Relaxed structures: Fm-3m Ag(100) on Fm-3m CsH(100)

5 cells of Ag(100) on 2 of CsH(100), with [031] along [001]; the film is strained by −2.2% and −2.2% in the plane and +3.0% along its normal. The learned potential PET-MAD placed the film on the substrate, for up to three pairs of terminations. DFT then relaxed up to 6 Å on each side of the interface, with the rest of the substrate held and the rest of the film rigid, and the same atoms of each slab alone.

The interface (Ag30Cs12H12), relaxed in r2SCAN+rVV10:
54
Lattice="4.4652 4.4652 0 -4.4652 4.4652 0 0 0 43.2" pbc="T T F"
Cs -2.233 6.696 7.002
Cs 2.232 6.696 7.002
H -0.005 4.459 7.067
H -0.005 8.924 7.067
H 2.224 2.231 10.143
H 2.224 6.696 10.143
Cs -4.454 4.474 10.157
Cs 0.012 4.474 10.157
H 0 0 13.322
Cs -2.233 2.233 13.322
Cs 2.233 2.233 13.322
H 0 4.465 13.322
Cs 0 0 16.48
H -2.233 2.233 16.48
H 2.233 2.233 16.48
Cs 0 4.465 16.48
H -0.028 0.043 19.595
H 0.058 4.449 19.597
Cs -2.248 2.292 19.676
Cs -2.187 6.667 19.687
Cs -0.151 0.188 22.808
Cs 0.199 4.392 22.812
H -2.405 2.72 23.486
H -2.017 6.345 23.471
Ag -1.805 5.971 25.345
Ag -2.626 3.112 25.356
Ag 0.017 2.308 25.813
Ag 3.587 4.096 25.881
Ag 0.908 4.988 25.881
Ag -0.936 4.124 27.733
Ag -3.497 4.96 27.732
Ag 1.798 3.168 27.842
Ag 2.699 5.916 27.843
Ag 0.016 6.775 27.787
Ag 0.016 2.31 29.893
Ag -2.666 3.208 29.902
Ag 3.598 4.101 29.896
Ag 0.898 4.984 29.896
Ag -1.769 5.878 29.902
Ag 1.801 3.204 31.996
Ag -0.878 4.097 31.996
Ag -3.557 4.99 31.996
Ag 2.694 5.883 31.996
Ag 0.015 6.776 31.996
Ag 0.011 2.307 34.104
Ag -2.668 3.2 34.104
Ag 3.583 4.093 34.104
Ag 0.904 4.986 34.104
Ag -1.775 5.879 34.104
Ag 1.797 3.201 36.177
Ag -0.882 4.094 36.177
Ag -3.561 4.987 36.177
Ag 2.69 5.88 36.177
Ag 0.011 6.773 36.177

The strained slab of Fm-3m Ag(100) alone (Ag30), relaxed in r2SCAN+rVV10:
30
Lattice="4.4652 4.4652 0 -4.4652 4.4652 0 0 0 24" pbc="T T F"
Ag 0.011 2.316 6.769
Ag -2.668 3.209 6.769
Ag 3.583 4.102 6.769
Ag 0.904 4.995 6.769
Ag -1.775 5.888 6.769
Ag 1.798 3.208 8.842
Ag -0.881 4.101 8.842
Ag -3.561 4.994 8.842
Ag 2.691 5.887 8.842
Ag 0.012 6.78 8.842
Ag 0.013 2.315 10.95
Ag -2.666 3.208 10.95
Ag 3.585 4.101 10.95
Ag 0.906 4.994 10.95
Ag -1.773 5.887 10.95
Ag 1.8 3.208 13.05
Ag -0.879 4.102 13.05
Ag -3.558 4.995 13.05
Ag 2.693 5.888 13.05
Ag 0.014 6.781 13.05
Ag 0.01 2.312 15.158
Ag -2.67 3.205 15.158
Ag 3.582 4.098 15.158
Ag 0.903 4.991 15.158
Ag -1.776 5.884 15.158
Ag 1.795 3.206 17.231
Ag -0.884 4.099 17.231
Ag -3.563 4.992 17.231
Ag 2.688 5.885 17.231
Ag 0.009 6.778 17.231
